Relaxed structures: I-42d CuInSe2(110) on I-42d CuBS2(110)

2 cells of CuInSe2(110) on 3 of CuBS2(110), with [1-1-1] along [1-10]; the film is strained by +4.8% and −4.5% in the plane and +0.6% along its normal. The learned potential PET-MAD placed the film on the substrate, for up to three pairs of terminations. DFT then relaxed up to 6 Å on each side of the interface, with the rest of the substrate held and the rest of the film rigid, and the same atoms of each slab alone.

The interface (33 B, 55 Cu, 22 In, 66 S and 44 Se atoms), relaxed in r2SCAN+rVV10:
220
Lattice="4.3286 5.5453 0 -12.8204 5.5453 0 0 0 56" pbc="T T F"
S -11.05 6.143 7.25
S -5.333 6.143 7.25
S 0.383 6.143 7.25
S -7.014 3.591 7.875
S -1.297 3.591 7.875
S -8.401 9.137 7.875
Cu -3.304 2.559 8.038
Cu -10.408 8.105 8.038
Cu -4.691 8.105 8.038
B -12.401 5.457 8.18
B -6.685 5.457 8.18
B -0.969 5.457 8.18
S -0.821 0.784 9.276
Cu -10.167 5.575 9.277
Cu -4.451 5.575 9.277
Cu 1.266 5.575 9.277
S -7.925 6.33 9.276
S -2.209 6.33 9.276
B -0.667 2.723 9.473
B -7.771 8.269 9.473
B -2.055 8.269 9.473
S -4.555 3.326 9.697
S 1.162 3.326 9.697
S -5.942 8.872 9.697
S -7.405 3.298 11.049
S -1.689 3.298 11.049
S -8.793 8.843 11.049
B -3.548 2.778 11.246
B 2.168 2.778 11.246
Cu -7.101 5.52 11.249
Cu -1.385 5.52 11.249
B -4.936 8.323 11.246
Cu -8.489 11.065 11.249
S -10.733 6.385 11.4
S -5.016 6.385 11.4
S 0.7 6.385 11.4
S -4.326 3.612 12.809
S 1.391 3.612 12.809
S -5.713 9.158 12.809
Cu -6.41 2.773 12.994
Cu -0.694 2.773 12.994
B -9.962 5.545 12.994
B -4.246 5.545 12.994
B 1.47 5.545 12.994
Cu -7.798 8.318 12.994
S -1.002 0.547 13.18
S -8.107 6.092 13.18
S -2.39 6.092 13.18
S -10.965 6.092 14.567
S -5.248 6.092 14.567
S 0.468 6.092 14.567
B 0 0 14.753
Cu -3.552 2.773 14.753
Cu 2.164 2.773 14.753
B -7.104 5.545 14.753
B -1.388 5.545 14.753
Cu -4.94 8.318 14.753
S -7.184 3.612 14.939
S -1.468 3.612 14.939
S -8.572 9.158 14.939
S -0.774 0.84 16.326
S -7.878 6.385 16.326
S -2.161 6.385 16.326
B -6.41 2.773 16.512
B -0.694 2.773 16.512
Cu -9.962 5.545 16.512
Cu -4.246 5.545 16.512
Cu 1.47 5.545 16.512
B -7.798 8.318 16.512
S -4.554 3.319 16.698
S 1.162 3.319 16.698
S -5.942 8.865 16.698
S -7.413 3.319 18.084
S -1.696 3.319 18.084
S -8.8 8.865 18.084
Cu 0 0 18.27
B -3.552 2.773 18.27
B 2.164 2.773 18.27
Cu -7.104 5.545 18.27
Cu -1.388 5.545 18.27
B -4.94 8.318 18.27
S -10.736 6.385 18.456
S -5.019 6.385 18.456
S 0.697 6.385 18.456
S -4.326 3.612 19.843
S 1.391 3.612 19.843
S -5.713 9.158 19.843
Cu -6.41 2.773 20.029
Cu -0.694 2.773 20.029
B -9.962 5.545 20.029
B -4.246 5.545 20.029
B 1.47 5.545 20.029
Cu -7.798 8.318 20.029
S -1.002 0.547 20.215
S -8.107 6.092 20.215
S -2.39 6.092 20.215
S -10.964 6.088 21.629
S -5.252 6.088 21.625
S 0.466 6.087 21.631
Cu -3.541 2.771 21.769
Cu 2.167 2.775 21.775
B -7.114 5.524 21.778
B -1.399 5.531 21.791
Cu -4.94 8.32 21.79
B -8.498 11.076 21.788
S -8.57 9.148 21.95
S -7.181 3.597 21.953
S -1.463 3.602 21.956
S -7.873 6.38 23.332
S -0.764 0.824 23.358
S -2.158 6.38 23.367
B -6.369 2.773 23.523
B -0.649 2.761 23.518
B -7.762 8.315 23.509
S -4.538 3.418 23.703
S 1.178 3.408 23.719
S -5.934 9.01 23.72
Cu -4.326 5.737 23.759
Cu 1.402 5.733 23.766
Cu -10.065 5.8 23.828
B -3.365 2.433 24.759
B -10.487 7.929 24.787
B -4.772 8.071 24.819
S -1.667 3.142 25.096
S -7.344 3.21 25.115
Cu -6.882 5.445 25.139
S -8.75 8.652 25.093
Cu -1.289 5.363 25.202
Cu -8.437 10.893 25.23
S 0.543 6.522 25.718
S -5.079 6.568 25.738
S -10.94 6.528 25.794
Se -9.137 4.296 27.822
Se -4.574 4.228 27.911
Se -8.891 10.403 27.914
Se -0.58 4.296 27.962
In -6.888 5.454 28.133
In 1.503 5.728 28.23
Cu -10.874 5.829 28.177
Cu -2.574 5.37 28.498
Se -2.748 7.255 29.923
Se -11.236 7.423 29.885
In -8.948 8.714 29.909
Cu -4.736 8.708 29.894
Cu -0.522 3.182 30.038
Se -6.726 7.293 30.002
Se -2.488 1.773 30.242
In -4.791 2.983 30.153
Se -8.905 4.512 31.914
Se -0.32 4.548 31.989
In -11.125 5.91 32.024
Cu -6.928 5.933 31.999
In -2.623 5.824 32.095
Cu 1.766 5.819 32.113
Se -4.918 4.553 32.222
Se -9.027 10.056 32.168
Se -2.732 1.755 34.005
Se -6.978 7.3 34.005
Cu -4.754 3.099 34.127
In -0.464 3.089 34.125
Cu -9 8.645 34.127
In -4.71 8.634 34.125
Se -11.022 7.296 34.243
Se -2.447 7.296 34.243
Se -4.61 4.526 36.064
Se -8.856 10.072 36.064
Cu -11.16 5.871 36.184
In -6.874 5.862 36.181
Cu -2.586 5.871 36.184
In 1.701 5.862 36.181
Se -9.141 4.525 36.3
Se -0.566 4.525 36.3
Se -11.265 7.3 38.119
Se -2.691 7.3 38.119
In -4.751 3.089 38.239
Cu -0.467 3.099 38.241
In -8.997 8.634 38.239
Cu -4.712 8.645 38.241
Se -2.489 1.751 38.357
Se -6.735 7.296 38.357
Se -8.897 4.526 40.179
Se -0.323 4.526 40.179
In -11.161 5.862 40.295
Cu -6.873 5.871 40.298
In -2.586 5.862 40.295
Cu 1.702 5.871 40.298
Se -4.854 4.525 40.414
Se -9.099 10.071 40.414
Se -2.732 1.755 42.234
Se -6.978 7.3 42.234
Cu -4.754 3.099 42.355
In -0.464 3.089 42.354
Cu -9 8.645 42.355
In -4.71 8.634 42.354
Se -11.022 7.296 42.471
Se -2.447 7.296 42.471
Se -4.613 4.509 44.296
Se -8.859 10.055 44.296
Cu -11.17 5.871 44.425
In -6.849 5.876 44.416
Cu -2.596 5.871 44.425
In 1.725 5.876 44.416
Se -9.125 4.543 44.536
Se -0.55 4.543 44.536
Se -11.341 7.344 46.337
Se -2.767 7.344 46.337
In -4.806 3.035 46.466
In -9.051 8.581 46.466
Se -2.475 1.811 46.56
Se -6.721 7.356 46.56
Cu -0.486 3.356 46.652
Cu -4.732 8.901 46.652
Cu -6.929 5.442 47.937
Cu 1.645 5.442 47.937
In -11.018 5.359 47.971
In -2.444 5.359 47.971
Se -4.81 4.459 48.629
Se -9.056 10.004 48.629
Se -8.84 4.38 48.789
Se -0.266 4.38 48.789

The strained slab of I-42d CuInSe2(110) alone (22 Cu, 22 In and 44 Se atoms), relaxed in r2SCAN+rVV10:
88
Lattice="4.3286 5.5453 0 -12.8204 5.5453 0 0 0 34.56" pbc="T T F"
Se -9.23 4.41 6.735
Se -0.656 4.41 6.735
Se -4.669 4.484 6.891
Se -8.915 10.03 6.891
In -7.04 5.391 7.528
In 1.535 5.391 7.527
Cu -11.139 5.465 7.572
Cu -2.564 5.465 7.572
Cu -0.46 3.357 8.854
Cu -4.705 8.903 8.854
Se -11.292 7.373 8.966
Se -2.718 7.373 8.966
In -4.712 3.058 9.055
In -8.958 8.603 9.055
Se -2.428 1.806 9.181
Se -6.674 7.352 9.181
Se -8.927 4.55 10.977
Se -0.352 4.55 10.977
In -11.197 5.884 11.107
Cu -6.884 5.891 11.094
In -2.622 5.884 11.107
Cu 1.69 5.891 11.094
Se -4.869 4.525 11.226
Se -9.115 10.07 11.226
Se -2.747 1.768 13.047
Se -6.993 7.314 13.047
Cu -4.769 3.112 13.169
In -0.479 3.102 13.167
In -4.725 8.648 13.167
Cu -9.015 8.658 13.169
Se -11.037 7.309 13.284
Se -2.462 7.309 13.284
Se -4.625 4.539 15.106
Se -8.871 10.085 15.106
Cu -11.175 5.884 15.225
In -6.889 5.875 15.222
Cu -2.601 5.884 15.225
In 1.686 5.875 15.222
Se -9.156 4.538 15.341
Se -0.581 4.538 15.341
Se -11.28 7.314 17.161
Se -2.706 7.314 17.161
In -4.766 3.102 17.281
Cu -0.482 3.112 17.283
In -9.012 8.648 17.281
Cu -4.728 8.658 17.283
Se -2.504 1.764 17.398
Se -6.75 7.309 17.398
Se -8.912 4.539 19.22
Se -0.338 4.539 19.22
In -11.176 5.875 19.337
Cu -6.888 5.884 19.339
In -2.601 5.875 19.337
Cu 1.687 5.884 19.339
Se -4.869 4.538 19.456
Se -9.114 10.084 19.456
Se -2.747 1.768 21.275
Se -6.993 7.314 21.275
Cu -4.769 3.112 21.397
In -0.479 3.102 21.395
In -4.725 8.648 21.395
Cu -9.015 8.658 21.397
Se -11.037 7.309 21.512
Se -2.462 7.309 21.512
Se -4.628 4.522 23.337
Se -8.874 10.068 23.337
Cu -11.185 5.884 23.467
In -6.864 5.889 23.458
Cu -2.611 5.884 23.467
In 1.71 5.889 23.458
Se -9.14 4.556 23.578
Se -0.565 4.556 23.578
Se -11.356 7.357 25.379
Se -2.782 7.357 25.379
In -4.821 3.049 25.507
In -9.066 8.594 25.507
Se -2.49 1.824 25.601
Se -6.736 7.369 25.601
Cu -0.501 3.369 25.693
Cu -4.747 8.914 25.693
In -11.033 5.372 27.012
In -2.459 5.372 27.012
Cu -6.944 5.455 26.979
Cu 1.63 5.455 26.979
Se -4.825 4.472 27.67
Se -9.071 10.017 27.67
Se -8.855 4.393 27.831
Se -0.281 4.393 27.831
